Relaxed surfaces of V5SiC2 (Cmcm)

Miller indices refer to the conventional cell with roughly a = 3.0 Å, b = 9.6 Å, c = 12.6 Å. A slab's termination, or an adsorbate's site, needn't be the most stable one. Unless it was free, the lattice is the bulk crystal's, which may come from another functional.

A (130) slab (16 C, 8 Si and 40 V atoms), relaxed in RPBE:
64
Lattice="6.6699 0 0 0 12.5279 0 0 0 22.786" pbc="T T F"
Si 0.382 9.396 7.225
C 3.176 7.405 7.71
C 3.176 11.387 7.71
V 5.153 7.753 7.804
V 2.895 9.396 7.817
V 5.153 11.039 7.804
V 1.204 7.069 8.112
V 1.204 11.723 8.112
C 1.443 1.2 8.198
C 1.443 5.064 8.198
V 3.409 0.725 8.302
V 3.409 5.539 8.302
Si 4.296 3.132 8.35
V 6.184 1.539 8.549
V 6.184 4.725 8.549
V 1.84 3.132 8.709
Si 4.957 9.396 9.533
V 0.784 9.396 9.778
V 3.121 7.729 9.909
V 3.121 11.063 9.909
C 1.115 7.424 10.1
C 1.115 11.368 10.1
V 5.777 7.061 10.235
V 5.777 11.731 10.235
V 1.421 0.794 10.354
V 1.421 5.469 10.354
C 6.083 1.179 10.509
C 6.083 5.085 10.509
V 4.093 1.572 10.657
V 4.093 4.692 10.657
V 6.483 3.132 10.836
Si 2.258 3.132 11.091
Si 2.902 9.396 11.695
V 5.348 9.396 11.95
V 1.068 7.836 12.129
V 1.068 10.956 12.129
C 5.748 7.443 12.277
C 5.748 11.349 12.277
V 3.739 7.058 12.432
V 3.739 11.733 12.432
V 6.053 0.797 12.551
V 6.053 5.467 12.551
C 4.046 1.16 12.686
C 4.046 5.104 12.686
V 2.04 1.465 12.877
V 2.04 4.799 12.877
V 4.377 3.132 13.008
Si 0.203 3.132 13.253
V 3.321 9.396 14.077
V 5.647 7.803 14.237
V 5.647 10.989 14.237
Si 0.865 9.396 14.436
V 1.751 6.989 14.484
V 1.751 11.803 14.484
C 3.718 7.464 14.588
C 3.718 11.328 14.588
V 3.957 0.805 14.674
V 3.957 5.459 14.674
V 0.008 1.489 14.982
V 2.266 3.132 14.969
V 0.008 4.775 14.982
C 1.984 1.141 15.076
C 1.984 5.123 15.076
Si 4.778 3.132 15.561

A (130) slab with N added as an adsorbate (16 C, 1 N, 8 Si and 40 V atoms), relaxed in RPBE with the first 36 atoms held:
65
Lattice="6.6699 0 0 0 12.5279 0 0 0 22.786" pbc="T T F"
Si 0.382 9.396 5.975
C 3.176 7.405 6.46
C 3.176 11.387 6.46
V 5.153 7.753 6.554
V 2.895 9.396 6.567
V 5.153 11.039 6.554
C 1.443 1.2 6.948
C 1.443 5.064 6.948
V 1.204 7.069 6.862
V 1.204 11.723 6.862
V 3.409 0.725 7.052
Si 4.296 3.132 7.1
V 3.409 5.539 7.052
V 6.184 1.539 7.299
V 6.184 4.725 7.299
V 1.84 3.132 7.459
Si 4.957 9.396 8.283
V 0.784 9.396 8.528
V 3.121 7.729 8.659
V 3.121 11.063 8.659
C 1.115 7.424 8.85
C 1.115 11.368 8.85
V 5.777 7.061 8.985
V 5.777 11.731 8.985
V 1.421 0.794 9.104
V 1.421 5.469 9.104
C 6.083 1.179 9.259
C 6.083 5.085 9.259
V 4.093 1.572 9.407
V 4.093 4.692 9.407
V 6.483 3.132 9.586
Si 2.258 3.132 9.841
Si 2.902 9.396 10.445
V 5.348 9.396 10.7
V 1.068 7.836 10.879
V 1.068 10.956 10.879
C 5.747 7.446 11.024
C 5.717 11.34 11.003
V 3.74 7.077 11.173
V 3.698 11.742 11.158
V 6.066 0.762 11.336
V 6.063 5.476 11.294
C 4.061 5.124 11.43
C 4.069 1.166 11.458
V 2.064 4.828 11.621
V 2.077 1.481 11.657
V 4.388 3.157 11.753
Si 0.231 3.157 11.987
V 3.246 9.405 12.812
V 5.631 7.808 12.981
V 5.541 10.909 12.955
Si 0.818 9.392 13.139
V 1.747 7.021 13.239
C 3.703 7.5 13.333
C 3.594 11.314 13.283
V 1.588 11.941 13.253
V 4.071 0.735 13.436
V 3.993 5.506 13.418
N 6.173 0.056 13.543
V 2.403 3.226 13.731
V 0.062 4.821 13.719
C 2.028 5.168 13.822
C 2.126 1.251 13.859
V 0.192 1.723 13.874
Si 4.858 3.236 14.331
